Relaxed structures from a DFT study of interstitial N at the 30° Shockley partial in Si (Fd-3m)

They can include metastable forms and reference structures, such as a clean host or a free molecule. Learned potentials proposed many of the starting structures, and made any amorphous part.

The defect in the perfect supercell (NSi576, charge -1), relaxed in r2SCAN:
577
Lattice="20.0042 -18.8602 0 20.0042 18.8602 0 0 0 15.3993" pbc="T T T"
Si 20.012 -16.491 0.007
Si 22.232 -15.711 0.002
Si 15.559 -13.353 0.008
Si 22.227 -13.354 -0.001
Si 17.782 -12.569 0.003
Si 11.112 -10.218 0.005
Si 17.78 -10.212 0
Si 13.334 -9.43 0.003
Si 13.335 -7.072 0.001
Si 8.891 -6.287 0.003
Si 8.895 -3.929 0.002
Si 22.233 -3.928 -0.001
Si 28.921 -3.932 0.007
Si 4.451 -3.142 0.006
Si 11.117 -3.141 -0.001
Si 24.459 -3.148 0.003
Si 4.45 -0.784 0.004
Si 24.46 -0.789 0.003
Si 37.806 -0.761 0.019
Si 31.116 -0.726 0.044
Si 0.016 0.015 0.012
Si 6.673 0.004 0
Si 26.686 -0.008 0.005
Si 33.349 0.02 0.03
Si 26.679 2.351 0.009
Si 33.344 2.373 0.02
Si 22.23 3.143 0.001
Si 28.901 3.136 0.011
Si 35.567 3.153 0.013
Si 22.227 5.501 -0.001
Si 28.896 5.495 0.009
Si 24.451 6.284 0.004
Si 31.117 6.284 0.008
Si 24.449 8.642 0.003
Si 26.672 9.428 0.005
Si 20 11.793 0
Si 26.673 11.786 0.004
Si 15.61 12.628 0.025
Si 22.226 12.575 0.003
Si 22.233 14.933 0.009
Si 17.843 15.748 0.038
Si 35.646 -3.882 0.053
Si 31.113 -3.057 0.146
Si 14.396 8.768 1.817
Si 18.895 -15.711 1.933
Si 18.892 -13.355 1.929
Si 25.564 -13.354 1.917
Si 14.446 -12.57 1.933
Si 21.114 -12.57 1.924
Si 14.446 -10.213 1.929
Si 21.113 -10.213 1.921
Si 27.785 -10.208 1.906
Si 10.001 -9.432 1.93
Si 16.668 -9.427 1.925
Si 23.336 -9.429 1.916
Si 30.008 -9.416 1.899
Si 10.001 -7.074 1.928
Si 16.668 -7.07 1.923
Si 23.339 -7.071 1.915
Si 30.015 -7.06 1.902
Si 12.223 -6.286 1.925
Si 18.89 -6.285 1.92
Si 25.564 -6.289 1.906
Si 5.562 -3.929 1.93
Si 12.228 -3.928 1.924
Si 18.897 -3.927 1.921
Si 25.572 -3.931 1.929
Si 27.8 -3.152 1.934
Si 7.785 -3.142 1.927
Si 14.451 -3.141 1.921
Si 21.121 -3.142 1.924
Si 1.122 -0.779 1.937
Si 7.785 -0.783 1.925
Si 14.451 -0.783 1.918
Si 21.122 -0.784 1.923
Si 27.793 -0.79 1.936
Si 3.343 0.005 1.931
Si 10.007 0.007 1.92
Si 16.673 0.005 1.917
Si 23.347 -0.002 1.927
Si 36.682 0.01 1.944
Si 3.34 2.363 1.927
Si 10.007 2.366 1.915
Si 16.671 2.364 1.91
Si 23.343 2.356 1.927
Si 36.677 2.366 1.938
Si 5.561 3.148 1.922
Si 18.894 3.149 1.919
Si 25.567 3.139 1.932
Si 12.229 3.159 1.911
Si 32.229 3.151 1.945
Si 12.225 5.521 1.9
Si 18.89 5.507 1.915
Si 25.563 5.497 1.93
Si 32.228 5.506 1.938
Si 7.782 6.295 1.911
Si 21.115 6.289 1.923
Si 27.785 6.284 1.934
Si 14.425 6.373 1.868
Si 21.113 8.647 1.922
Si 27.783 8.641 1.931
Si 23.338 9.429 1.928
Si 16.655 9.456 1.906
Si 16.69 11.809 1.94
Si 23.34 11.788 1.928
Si 18.911 12.586 1.935
Si 25.563 12.573 1.929
Si 21.142 15.724 1.945
Si 32.221 -6.232 1.959
Si 32.224 -3.883 2.037
Si 34.463 -3.126 1.958
Si 34.458 -0.771 1.952
Si 30.005 0.027 1.969
Si 30.002 2.377 1.954
Si 18.927 14.944 1.957
Si 22.227 -13.357 3.848
Si 24.45 -12.571 3.843
Si 24.449 -10.213 3.84
Si 20.001 -9.427 3.846
Si 26.672 -9.427 3.833
Si 13.333 -7.071 3.85
Si 20.003 -7.069 3.844
Si 26.67 -7.069 3.834
Si 15.554 -6.284 3.846
Si 22.226 -6.285 3.841
Si 28.894 -6.283 3.83
Si 15.562 -3.927 3.846
Si 22.234 -3.928 3.85
Si 11.117 -3.141 3.848
Si 17.786 -3.141 3.845
Si 11.118 -0.783 3.844
Si 17.787 -0.785 3.84
Si 13.34 0.006 3.841
Si 20.01 0.002 3.847
Si 6.672 2.361 3.846
Si 13.338 2.365 3.833
Si 20.007 2.36 3.844
Si 8.894 3.149 3.841
Si 15.554 3.172 3.82
Si 8.893 5.507 3.836
Si 15.543 5.541 3.796
Si 22.228 5.5 3.848
Si 11.115 6.296 3.829
Si 17.776 6.297 3.835
Si 11.113 8.655 3.823
Si 17.77 8.654 3.831
Si 19.998 9.434 3.843
Si 13.333 9.45 3.808
Si 13.343 11.804 3.835
Si 20.007 -16.499 3.857
Si 22.229 -15.714 3.852
Si 15.557 -13.356 3.858
Si 17.779 -12.57 3.854
Si 11.111 -10.215 3.857
Si 17.779 -10.213 3.85
Si 13.333 -9.429 3.854
Si 8.891 -6.287 3.853
Si 8.895 -3.929 3.852
Si 28.901 -3.925 3.872
Si 35.57 -3.917 3.878
Si 4.459 -3.142 3.86
Si 24.459 -3.145 3.855
Si 31.116 -3.116 3.947
Si 4.452 -0.784 3.855
Si 24.456 -0.787 3.855
Si 31.116 -0.764 3.896
Si 37.791 -0.78 3.868
Si 0.005 0.004 3.861
Si 6.674 0.003 3.85
Si 26.681 -0.006 3.863
Si 33.344 0.007 3.879
Si 26.676 2.353 3.861
Si 33.341 2.363 3.87
Si 22.232 3.142 3.851
Si 35.563 3.148 3.864
Si 28.894 3.15 3.879
Si 28.892 5.505 3.867
Si 24.452 6.283 3.855
Si 31.116 6.288 3.863
Si 24.45 8.642 3.853
Si 26.672 9.428 3.856
Si 20.016 11.792 3.856
Si 26.673 11.786 3.855
Si 15.566 12.587 3.858
Si 22.237 12.575 3.857
Si 22.244 14.933 3.866
Si 17.791 15.723 3.871
Si 32.224 -6.279 5.736
Si 16.669 2.367 5.746
Si 14.45 6.283 5.742
Si 14.448 8.636 5.725
Si 18.892 -15.716 5.782
Si 18.89 -13.359 5.778
Si 25.56 -13.359 5.767
Si 14.444 -12.573 5.783
Si 21.113 -12.573 5.773
Si 14.444 -10.215 5.779
Si 21.112 -10.215 5.77
Si 27.781 -10.215 5.758
Si 10 -9.431 5.782
Si 16.665 -9.428 5.774
Si 23.334 -9.429 5.765
Si 10.001 -7.073 5.779
Si 16.664 -7.07 5.77
Si 23.334 -7.071 5.766
Si 30.002 -7.072 5.753
Si 12.224 -6.286 5.775
Si 18.884 -6.283 5.766
Si 25.558 -6.287 5.761
Si 5.565 -3.93 5.783
Si 12.228 -3.928 5.773
Si 18.898 -3.925 5.772
Si 25.568 -3.93 5.785
Si 7.786 -3.144 5.778
Si 14.45 -3.141 5.77
Si 21.124 -3.141 5.776
Si 27.792 -3.147 5.801
Si 34.456 -3.141 5.808
Si 1.114 -0.785 5.785
Si 7.784 -0.786 5.774
Si 14.451 -0.783 5.765
Si 21.122 -0.783 5.774
Si 27.79 -0.789 5.793
Si 34.452 -0.784 5.804
Si 3.337 0 5.779
Si 10.006 0.001 5.77
Si 16.672 0.007 5.758
Si 23.347 -0.002 5.782
Si 30.011 0.002 5.826
Si 36.675 0.001 5.793
Si 3.335 2.358 5.776
Si 10.005 2.358 5.765
Si 23.343 2.356 5.779
Si 30.005 2.358 5.805
Si 36.673 2.358 5.788
Si 5.558 3.144 5.771
Si 12.227 3.145 5.76
Si 18.893 3.148 5.766
Si 25.567 3.136 5.788
Si 32.229 3.142 5.797
Si 12.225 5.501 5.752
Si 18.889 5.506 5.762
Si 25.562 5.496 5.783
Si 32.227 5.499 5.788
Si 7.778 6.288 5.761
Si 21.114 6.287 5.771
Si 27.784 6.286 5.792
Si 21.111 8.645 5.77
Si 27.782 8.643 5.784
Si 10 9.431 5.751
Si 16.668 9.433 5.762
Si 23.336 9.428 5.777
Si 16.676 11.791 5.777
Si 23.342 11.786 5.782
Si 18.898 12.575 5.778
Si 25.564 12.572 5.781
Si 18.899 14.933 5.793
Si 21.122 15.717 5.786
Si 32.232 -3.924 5.854
Si 13.337 9.406 7.647
Si 13.339 11.756 7.609
Si 20.002 -16.505 7.706
Si 22.224 -15.719 7.701
Si 15.554 -13.363 7.707
Si 22.223 -13.361 7.697
Si 17.776 -12.575 7.702
Si 24.445 -12.576 7.692
Si 11.111 -10.219 7.707
Si 17.775 -10.217 7.698
Si 24.442 -10.219 7.689
Si 13.333 -9.429 7.704
Si 19.996 -9.43 7.693
Si 26.665 -9.434 7.683
Si 13.335 -7.071 7.701
Si 19.988 -7.071 7.688
Si 26.663 -7.077 7.684
Si 8.891 -6.288 7.704
Si 15.557 -6.284 7.697
Si 22.206 -6.285 7.682
Si 28.889 -6.296 7.685
Si 8.896 -3.93 7.703
Si 15.561 -3.926 7.696
Si 22.237 -3.927 7.703
Si 28.906 -3.938 7.728
Si 35.564 -3.934 7.728
Si 4.448 -3.145 7.706
Si 11.117 -3.144 7.699
Si 17.783 -3.136 7.695
Si 24.467 -3.146 7.717
Si 4.447 -0.788 7.704
Si 11.117 -0.787 7.694
Si 17.782 -0.776 7.691
Si 24.462 -0.788 7.71
Si 37.783 -0.789 7.718
Si 6.67 -0.003 7.699
Si 13.339 -0.001 7.691
Si 20.007 0.003 7.698
Si 26.69 -0.013 7.727
Si 33.338 -0.009 7.732
Si 26.681 2.347 7.715
Si 33.338 2.35 7.721
Si 6.668 2.354 7.695
Si 13.339 2.355 7.684
Si 20.003 2.361 7.695
Si 8.891 3.139 7.69
Si 15.565 3.132 7.677
Si 22.228 3.143 7.702
Si 28.904 3.13 7.736
Si 35.559 3.139 7.713
Si 8.888 5.496 7.685
Si 15.566 5.481 7.663
Si 22.224 5.501 7.699
Si 28.896 5.491 7.717
Si 11.112 6.279 7.678
Si 17.781 6.288 7.689
Si 24.449 6.283 7.705
Si 31.116 6.283 7.713
Si 11.11 8.634 7.671
Si 17.777 8.646 7.69
Si 24.447 8.641 7.703
Si 20.001 9.429 7.696
Si 26.67 9.429 7.707
Si 20.001 11.787 7.705
Si 26.674 11.786 7.707
Si 15.553 12.568 7.696
Si 22.225 12.572 7.706
Si 22.229 14.929 7.71
Si 17.782 15.713 7.718
Si 20.002 18.857 7.71
Si 31.132 -3.157 7.798
Si 31.117 -0.799 7.755
Si 32.239 -6.35 9.508
Si 18.887 -15.721 9.631
Si 18.887 -13.363 9.627
Si 25.554 -13.367 9.616
Si 14.443 -12.576 9.632
Si 21.107 -12.577 9.621
Si 14.444 -10.218 9.628
Si 21.105 -10.219 9.617
Si 27.771 -10.229 9.605
Si 10 -9.431 9.631
Si 16.666 -9.429 9.624
Si 23.324 -9.435 9.611
Si 10.002 -7.073 9.629
Si 16.667 -7.071 9.623
Si 23.304 -7.076 9.601
Si 29.995 -7.094 9.602
Si 12.225 -6.286 9.626
Si 18.888 -6.283 9.619
Si 25.514 -6.292 9.588
Si 5.559 -3.931 9.63
Si 12.228 -3.928 9.624
Si 18.894 -3.924 9.62
Si 25.588 -3.935 9.642
Si 7.782 -3.146 9.626
Si 14.45 -3.14 9.622
Si 21.119 -3.142 9.625
Si 1.11 -0.789 9.633
Si 7.781 -0.789 9.623
Si 14.45 -0.782 9.619
Si 21.12 -0.784 9.624
Si 3.333 -0.004 9.628
Si 10.004 -0.004 9.619
Si 16.672 0.006 9.62
Si 23.345 -0.002 9.631
Si 36.666 -0.007 9.643
Si 3.331 2.353 9.625
Si 10.002 2.351 9.614
Si 16.669 2.365 9.616
Si 23.341 2.356 9.628
Si 36.67 2.352 9.638
Si 5.553 3.137 9.62
Si 12.225 3.135 9.609
Si 18.893 3.147 9.62
Si 25.566 3.137 9.636
Si 32.227 3.132 9.648
Si 12.223 5.488 9.6
Si 18.889 5.505 9.619
Si 25.561 5.496 9.631
Si 32.227 5.491 9.637
Si 7.772 6.276 9.61
Si 14.454 6.253 9.581
Si 21.113 6.288 9.624
Si 27.784 6.283 9.637
Si 14.454 8.594 9.559
Si 21.111 8.645 9.624
Si 27.782 8.641 9.632
Si 9.99 9.413 9.594
Si 16.66 9.428 9.613
Si 23.335 9.428 9.628
Si 16.65 11.789 9.634
Si 23.337 11.786 9.63
Si 18.88 12.57 9.628
Si 25.56 12.572 9.63
Si 18.891 14.928 9.643
Si 21.115 15.713 9.636
Si 32.252 -4.009 9.705
Si 27.83 -3.164 9.678
Si 34.446 -3.154 9.653
Si 27.814 -0.805 9.65
Si 34.444 -0.796 9.66
Si 30.048 -0.053 9.718
Si 30.016 2.313 9.658
Si 13.343 11.654 11.363
Si 22.22 -15.726 11.55
Si 22.215 -13.369 11.545
Si 24.435 -12.59 11.541
Si 17.778 -10.216 11.549
Si 24.425 -10.235 11.535
Si 26.639 -9.459 11.525
Si 20 -9.428 11.545
Si 20 -7.07 11.544
Si 26.584 -7.108 11.498
Si 28.783 -6.353 11.493
Si 15.557 -6.285 11.548
Si 22.222 -6.287 11.542
Si 15.561 -3.927 11.547
Si 22.233 -3.929 11.549
Si 11.116 -3.142 11.549
Si 17.784 -3.14 11.547
Si 11.116 -0.784 11.546
Si 17.784 -0.781 11.545
Si 6.668 -0.005 11.548
Si 13.339 0.004 11.544
Si 20.008 0.002 11.548
Si 6.664 2.35 11.545
Si 13.337 2.362 11.54
Si 20.005 2.361 11.547
Si 8.887 3.133 11.539
Si 15.557 3.156 11.542
Si 8.881 5.486 11.534
Si 15.55 5.517 11.536
Si 22.226 5.501 11.55
Si 11.105 6.266 11.524
Si 17.776 6.294 11.543
Si 11.098 8.614 11.514
Si 17.771 8.652 11.542
Si 13.343 9.34 11.475
Si 19.997 9.433 11.548
Si 19.999 -16.508 11.555
Si 15.556 -13.364 11.556
Si 17.777 -12.573 11.552
Si 11.112 -10.219 11.555
Si 13.334 -9.43 11.553
Si 13.335 -7.072 11.551
Si 8.891 -6.287 11.553
Si 28.935 -4.011 11.604
Si 8.894 -3.929 11.552
Si 35.549 -3.933 11.582
Si 4.448 -3.146 11.555
Si 24.46 -3.148 11.556
Si 31.149 -0.989 11.619
Si 4.446 -0.789 11.553
Si 24.461 -0.79 11.555
Si 37.781 -0.791 11.565
Si 26.688 -0.013 11.563
Si 33.309 -0.026 11.579
Si 26.68 2.347 11.56
Si 33.337 2.332 11.567
Si 22.229 3.143 11.552
Si 28.904 3.132 11.567
Si 35.556 3.138 11.561
Si 28.897 5.491 11.56
Si 24.45 6.284 11.555
Si 31.117 6.284 11.559
Si 24.448 8.642 11.553
Si 26.671 9.429 11.556
Si 19.998 11.791 11.552
Si 26.672 11.787 11.555
Si 15.515 12.563 11.557
Si 22.223 12.572 11.554
Si 22.23 14.93 11.558
Si 17.773 15.707 11.569
Si 20 18.854 11.559
Si 31.252 -3.557 11.799
Si 31.791 -6.184 12.718
Si 27.735 -10.268 13.447
Si 29.837 -7.205 13.384
Si 9.943 9.341 13.44
Si 18.902 -15.704 13.481
Si 25.539 -13.385 13.467
Si 18.896 -13.35 13.477
Si 14.445 -12.575 13.48
Si 21.116 -12.569 13.472
Si 14.445 -10.217 13.477
Si 21.113 -10.213 13.47
Si 10.001 -9.431 13.48
Si 16.667 -9.43 13.474
Si 23.334 -9.43 13.465
Si 10.002 -7.073 13.478
Si 16.668 -7.072 13.473
Si 23.334 -7.073 13.468
Si 12.224 -6.286 13.475
Si 18.89 -6.285 13.47
Si 25.555 -6.294 13.458
Si 5.561 -3.929 13.479
Si 12.227 -3.928 13.474
Si 18.896 -3.927 13.471
Si 25.574 -3.936 13.48
Si 27.8 -3.155 13.483
Si 7.783 -3.143 13.477
Si 14.45 -3.14 13.472
Si 21.12 -3.143 13.473
Si 34.568 -3.054 13.545
Si 1.111 -0.789 13.483
Si 7.782 -0.785 13.474
Si 14.45 -0.782 13.469
Si 21.121 -0.785 13.473
Si 27.807 -0.798 13.486
Si 34.477 -0.724 13.5
Si 3.332 -0.007 13.478
Si 10.005 0.003 13.471
Si 16.672 0.007 13.469
Si 23.346 -0.003 13.477
Si 30.036 -0.027 13.47
Si 36.698 0.031 13.493
Si 3.326 2.347 13.475
Si 30.012 2.331 13.488
Si 10.003 2.361 13.467
Si 16.669 2.367 13.466
Si 23.342 2.355 13.477
Si 36.687 2.379 13.486
Si 5.546 3.126 13.47
Si 18.893 3.149 13.47
Si 25.567 3.137 13.482
Si 32.229 3.136 13.486
Si 12.225 3.151 13.464
Si 12.221 5.509 13.457
Si 18.889 5.508 13.468
Si 25.563 5.496 13.479
Si 32.228 5.494 13.483
Si 7.751 6.25 13.457
Si 14.436 6.317 13.464
Si 21.114 6.289 13.474
Si 27.785 6.282 13.483
Si 21.111 8.647 13.473
Si 27.783 8.641 13.48
Si 14.425 8.683 13.45
Si 16.657 9.444 13.465
Si 23.336 9.43 13.477
Si 16.651 11.8 13.478
Si 23.337 11.788 13.478
Si 18.881 12.578 13.475
Si 25.561 12.573 13.479
Si 18.898 14.935 13.491
Si 21.12 15.715 13.483
Si 32.441 -3.916 13.851
N 32.635 -5.64 14.162
Si 13.27 9.67 15.269
Si 24.448 -12.572 15.393
Si 24.448 -10.214 15.39
Si 20.002 -9.428 15.395
Si 26.671 -9.431 15.379
Si 20.001 -7.071 15.395
Si 26.685 -7.07 15.379
Si 15.557 -6.285 15.397
Si 22.223 -6.286 15.393
Si 28.916 -6.296 15.36
Si 15.562 -3.927 15.396
Si 17.785 -3.14 15.396
Si 11.117 -0.783 15.395
Si 17.785 -0.782 15.393
Si 13.339 0.005 15.393
Si 20.009 0.002 15.397
Si 6.673 2.362 15.396
Si 13.337 2.363 15.388
Si 20.006 2.36 15.395
Si 8.896 3.155 15.391
Si 15.556 3.158 15.389
Si 8.895 5.516 15.383
Si 15.55 5.52 15.38
Si 11.121 6.319 15.378
Si 17.776 6.298 15.391
Si 11.115 8.685 15.362
Si 17.773 8.657 15.389
Si 19.999 9.435 15.397
Si 13.318 12.134 15.356
